Relaxed surfaces of BaLaY4O8 (Pmn21)

Miller indices refer to the conventional cell with roughly a = 3.4 Å, b = 10.2 Å, c = 12.1 Å. A slab's termination, or an adsorbate's site, needn't be the most stable one. Unless it was free, the lattice is the bulk crystal's, which may come from another functional.

A (001) slab (2 Ba, 2 La, 16 O and 8 Y atoms), relaxed in r2SCAN with the first 12 atoms held:
28
Lattice="3.415 0 0 0 10.2264 0 0 0 27.1084" pbc="T T F"
O 1.707 3.223 11.374
Y 0 1.715 11.788
Y 1.707 8.517 11.788
Ba 0 5.127 12.307
O 1.707 0.382 12.64
O 0 7.975 13.159
O 0 2.575 13.949
La 0 0.038 14.632
O 1.707 5.503 14.57
Y 1.707 3.316 15.22
Y 0 6.928 15.188
O 1.707 8.499 15.576
O 1.707 7.9 8.18
La 1.707 10.08 8.689
O 0 4.699 8.94
Y 1.707 3.381 9.174
Y 0 6.9 9.151
O 0 1.709 9.48
O 0 9.103 10.317
O 1.707 6.547 10.774
O 1.707 1.204 16.053
O 0 3.758 16.694
O 0 6.907 17.439
Y 1.707 8.52 17.787
Y 0 1.716 17.886
O 0 9.766 18.115
Ba 1.707 4.948 18.371
O 1.707 2.543 18.858
